Relaxed structures from a DFT study of BO adsorbed on Rh(111)

They can include metastable forms and reference structures, such as a clean host or a free molecule. Learned potentials proposed many of the starting structures, and made any amorphous part.

A slab (BORh64), relaxed in rev-vdW-DF2 with the first 32 atoms held:
66
Lattice="10.7803 0 0 -5.3901 9.336 0 0 0 22.5" pbc="T T F"
Rh 0 1.556 6
Rh 2.695 1.556 6
Rh 5.39 1.556 6
Rh 8.085 1.556 6
Rh -1.347 3.89 6
Rh 1.347 3.89 6
Rh 4.043 3.89 6
Rh 6.738 3.89 6
Rh -2.695 6.224 6
Rh 0 6.224 6
Rh 2.695 6.224 6
Rh 5.39 6.224 6
Rh -4.043 8.558 6
Rh -1.348 8.558 6
Rh 1.348 8.558 6
Rh 4.043 8.558 6
Rh 1.347 0.778 8.2
Rh 4.043 0.778 8.2
Rh 6.738 0.778 8.2
Rh 9.433 0.778 8.2
Rh 0 3.112 8.2
Rh 2.695 3.112 8.2
Rh 5.39 3.112 8.2
Rh 8.085 3.112 8.2
Rh -1.347 5.446 8.2
Rh 1.347 5.446 8.2
Rh 4.043 5.446 8.2
Rh 6.738 5.446 8.2
Rh -2.695 7.78 8.2
Rh 0 7.78 8.2
Rh 2.695 7.78 8.2
Rh 5.39 7.78 8.2
Rh 2.689 0.004 10.367
Rh 5.387 0.005 10.362
Rh 8.08 0.003 10.381
Rh 10.773 0.005 10.361
Rh 1.34 2.335 10.366
Rh 4.039 2.336 10.366
Rh 6.732 2.334 10.362
Rh 9.428 2.334 10.365
Rh -0.006 4.671 10.366
Rh 2.69 4.674 10.366
Rh 5.384 4.671 10.367
Rh 8.08 4.67 10.364
Rh -1.352 7.005 10.364
Rh 1.345 7.006 10.365
Rh 4.034 7.005 10.361
Rh 6.731 7.006 10.364
Rh 0.007 1.569 12.529
Rh 2.686 1.56 12.53
Rh 5.366 1.57 12.53
Rh -1.356 3.898 12.531
Rh 1.341 3.894 12.529
Rh 4.035 3.897 12.53
Rh 6.733 3.895 12.53
Rh -2.704 6.229 12.527
Rh -0.011 6.227 12.531
Rh 2.688 6.212 12.529
Rh 5.383 6.228 12.531
Rh -4.049 8.563 12.531
Rh -1.355 8.56 12.53
Rh 8.073 1.593 12.572
Rh 1.31 8.55 12.572
Rh 4.066 8.544 12.575
B 2.712 9.326 14.087
O 8.053 0.018 15.329

A slab (BORh64), relaxed in rev-vdW-DF2 with the first 32 atoms held:
66
Lattice="10.7803 0 0 -5.3901 9.336 0 0 0 22.5" pbc="T T F"
Rh 0 1.556 6
Rh 2.695 1.556 6
Rh 5.39 1.556 6
Rh 8.085 1.556 6
Rh -1.347 3.89 6
Rh 1.347 3.89 6
Rh 4.043 3.89 6
Rh 6.738 3.89 6
Rh -2.695 6.224 6
Rh 0 6.224 6
Rh 2.695 6.224 6
Rh 5.39 6.224 6
Rh -4.043 8.558 6
Rh -1.348 8.558 6
Rh 1.348 8.558 6
Rh 4.043 8.558 6
Rh 1.347 0.778 8.2
Rh 4.043 0.778 8.2
Rh 6.738 0.778 8.2
Rh 9.433 0.778 8.2
Rh 0 3.112 8.2
Rh 2.695 3.112 8.2
Rh 5.39 3.112 8.2
Rh 8.085 3.112 8.2
Rh -1.347 5.446 8.2
Rh 1.347 5.446 8.2
Rh 4.043 5.446 8.2
Rh 6.738 5.446 8.2
Rh -2.695 7.78 8.2
Rh 0 7.78 8.2
Rh 2.695 7.78 8.2
Rh 5.39 7.78 8.2
Rh -0.003 0.005 10.368
Rh 5.383 0.005 10.367
Rh 8.08 0.003 10.362
Rh -1.349 2.337 10.366
Rh 1.346 2.339 10.377
Rh 4.034 2.339 10.375
Rh 6.729 2.338 10.367
Rh -0.009 4.673 10.353
Rh 2.69 4.667 10.377
Rh 5.39 4.673 10.354
Rh 8.08 4.671 10.366
Rh -1.352 7.005 10.366
Rh 1.344 7.002 10.366
Rh 4.036 7.002 10.368
Rh 6.733 7.004 10.367
Rh -2.7 9.334 10.354
Rh -0.022 1.553 12.539
Rh 5.396 1.553 12.539
Rh 8.078 1.56 12.529
Rh -1.356 3.893 12.528
Rh 6.729 3.894 12.528
Rh -2.701 6.228 12.532
Rh -0.007 6.229 12.528
Rh 2.687 6.245 12.539
Rh 5.384 6.228 12.528
Rh -4.05 8.561 12.528
Rh -1.356 8.564 12.528
Rh 1.341 8.562 12.529
Rh 4.034 8.563 12.529
Rh 2.69 1.536 12.567
Rh 1.315 3.908 12.573
Rh 4.057 3.904 12.566
B 2.676 3.124 14.113
O 2.691 3.121 15.354

A slab (BORh64), relaxed in rev-vdW-DF2 with the first 32 atoms held:
66
Lattice="10.7803 0 0 -5.3901 9.336 0 0 0 22.5" pbc="T T F"
Rh 0 1.556 6
Rh 2.695 1.556 6
Rh 5.39 1.556 6
Rh 8.085 1.556 6
Rh -1.347 3.89 6
Rh 1.347 3.89 6
Rh 4.043 3.89 6
Rh 6.738 3.89 6
Rh -2.695 6.224 6
Rh 0 6.224 6
Rh 2.695 6.224 6
Rh 5.39 6.224 6
Rh -4.043 8.558 6
Rh -1.348 8.558 6
Rh 1.348 8.558 6
Rh 4.043 8.558 6
Rh 1.347 0.778 8.2
Rh 4.043 0.778 8.2
Rh 6.738 0.778 8.2
Rh 9.433 0.778 8.2
Rh 0 3.112 8.2
Rh 2.695 3.112 8.2
Rh 5.39 3.112 8.2
Rh 8.085 3.112 8.2
Rh -1.347 5.446 8.2
Rh 1.347 5.446 8.2
Rh 4.043 5.446 8.2
Rh 6.738 5.446 8.2
Rh -2.695 7.78 8.2
Rh 0 7.78 8.2
Rh 2.695 7.78 8.2
Rh 5.39 7.78 8.2
Rh 2.692 0.005 10.367
Rh 8.077 0.006 10.367
Rh 10.774 0.003 10.362
Rh 1.345 2.337 10.366
Rh 4.041 2.339 10.377
Rh 6.729 2.339 10.375
Rh 9.424 2.338 10.367
Rh -2.695 4.674 10.354
Rh -0.005 4.671 10.366
Rh 2.686 4.673 10.353
Rh 5.385 4.667 10.377
Rh -1.352 7.005 10.367
Rh 1.342 7.005 10.366
Rh 4.039 7.002 10.366
Rh 6.731 7.002 10.367
Rh -0.005 9.333 10.354
Rh -0.007 1.56 12.529
Rh 2.672 1.553 12.539
Rh 8.09 1.553 12.539
Rh -1.357 3.895 12.528
Rh 1.339 3.894 12.528
Rh -2.702 6.228 12.528
Rh -0.007 6.228 12.531
Rh 2.688 6.23 12.528
Rh 5.382 6.245 12.539
Rh -4.052 8.563 12.529
Rh -1.355 8.561 12.528
Rh 1.339 8.563 12.528
Rh 4.035 8.562 12.529
Rh 5.385 1.537 12.566
Rh 4.009 3.91 12.572
Rh 6.751 3.904 12.567
B 5.375 3.122 14.111
O 5.372 3.118 15.352

A slab (BORh64), relaxed in rev-vdW-DF2 with the first 32 atoms held:
66
Lattice="10.7803 0 0 -5.3901 9.336 0 0 0 22.5" pbc="T T F"
Rh 0 1.556 6
Rh 2.695 1.556 6
Rh 5.39 1.556 6
Rh 8.085 1.556 6
Rh -1.347 3.89 6
Rh 1.347 3.89 6
Rh 4.043 3.89 6
Rh 6.738 3.89 6
Rh -2.695 6.224 6
Rh 0 6.224 6
Rh 2.695 6.224 6
Rh 5.39 6.224 6
Rh -4.043 8.558 6
Rh -1.348 8.558 6
Rh 1.348 8.558 6
Rh 4.043 8.558 6
Rh 1.347 0.778 8.2
Rh 4.043 0.778 8.2
Rh 6.738 0.778 8.2
Rh 9.433 0.778 8.2
Rh 0 3.112 8.2
Rh 2.695 3.112 8.2
Rh 5.39 3.112 8.2
Rh 8.085 3.112 8.2
Rh -1.347 5.446 8.2
Rh 1.347 5.446 8.2
Rh 4.043 5.446 8.2
Rh 6.738 5.446 8.2
Rh -2.695 7.78 8.2
Rh 0 7.78 8.2
Rh 2.695 7.78 8.2
Rh 5.39 7.78 8.2
Rh 2.686 0.006 10.353
Rh 8.084 0.005 10.354
Rh 10.775 0.003 10.366
Rh 1.342 2.337 10.366
Rh 4.039 2.335 10.366
Rh 6.731 2.334 10.367
Rh 9.428 2.337 10.367
Rh -2.699 4.674 10.368
Rh -0.005 4.667 10.355
Rh 2.687 4.674 10.367
Rh 5.384 4.672 10.362
Rh -4.045 7.005 10.366
Rh -1.349 7.007 10.377
Rh 1.338 7.007 10.375
Rh 4.034 7.006 10.367
Rh -0.006 9.335 10.377
Rh -0.006 1.56 12.532
Rh 2.688 1.561 12.528
Rh 5.381 1.578 12.539
Rh 8.079 1.56 12.528
Rh -1.355 3.893 12.528
Rh 1.339 3.895 12.528
Rh 4.036 3.895 12.529
Rh 6.728 3.896 12.529
Rh -2.718 6.221 12.539
Rh 2.7 6.221 12.539
Rh 5.383 6.229 12.529
Rh -4.051 8.562 12.528
Rh 4.034 8.563 12.528
Rh -0.005 6.207 12.567
Rh -1.381 8.578 12.574
Rh 1.363 8.573 12.567
B -0.019 7.793 14.111
O -0.001 7.792 15.352

A slab (BORh64), relaxed in rev-vdW-DF2 with the first 32 atoms held:
66
Lattice="10.7803 0 0 -5.3901 9.336 0 0 0 22.5" pbc="T T F"
Rh 0 1.556 6
Rh 2.695 1.556 6
Rh 5.39 1.556 6
Rh 8.085 1.556 6
Rh -1.347 3.89 6
Rh 1.347 3.89 6
Rh 4.043 3.89 6
Rh 6.738 3.89 6
Rh -2.695 6.224 6
Rh 0 6.224 6
Rh 2.695 6.224 6
Rh 5.39 6.224 6
Rh -4.043 8.558 6
Rh -1.348 8.558 6
Rh 1.348 8.558 6
Rh 4.043 8.558 6
Rh 1.347 0.778 8.2
Rh 4.043 0.778 8.2
Rh 6.738 0.778 8.2
Rh 9.433 0.778 8.2
Rh 0 3.112 8.2
Rh 2.695 3.112 8.2
Rh 5.39 3.112 8.2
Rh 8.085 3.112 8.2
Rh -1.347 5.446 8.2
Rh 1.347 5.446 8.2
Rh 4.043 5.446 8.2
Rh 6.738 5.446 8.2
Rh -2.695 7.78 8.2
Rh 0 7.78 8.2
Rh 2.695 7.78 8.2
Rh 5.39 7.78 8.2
Rh 2.691 0.003 10.367
Rh 5.385 0.003 10.366
Rh 8.082 0 10.366
Rh 10.774 0 10.368
Rh 1.344 2.339 10.368
Rh 4.037 2.332 10.354
Rh 6.73 2.34 10.367
Rh 9.427 2.337 10.362
Rh -0.002 4.67 10.366
Rh 2.693 4.673 10.377
Rh 5.381 4.673 10.375
Rh 8.076 4.672 10.367
Rh -4.043 7.007 10.354
Rh -1.353 7.005 10.366
Rh 1.338 7.007 10.353
Rh 4.037 7.001 10.377
Rh -0.009 1.561 12.529
Rh 2.688 1.559 12.528
Rh 5.381 1.561 12.528
Rh 8.078 1.56 12.529
Rh -1.355 3.894 12.529
Rh 1.325 3.887 12.539
Rh 6.743 3.887 12.539
Rh -2.704 6.229 12.528
Rh -0.008 6.227 12.528
Rh -4.049 8.562 12.528
Rh -1.354 8.562 12.532
Rh 1.341 8.563 12.528
Rh 4.034 8.579 12.539
Rh 4.037 3.87 12.567
Rh 2.662 6.243 12.574
Rh 5.404 6.238 12.566
B 4.026 5.457 14.113
O 4.033 5.446 15.354
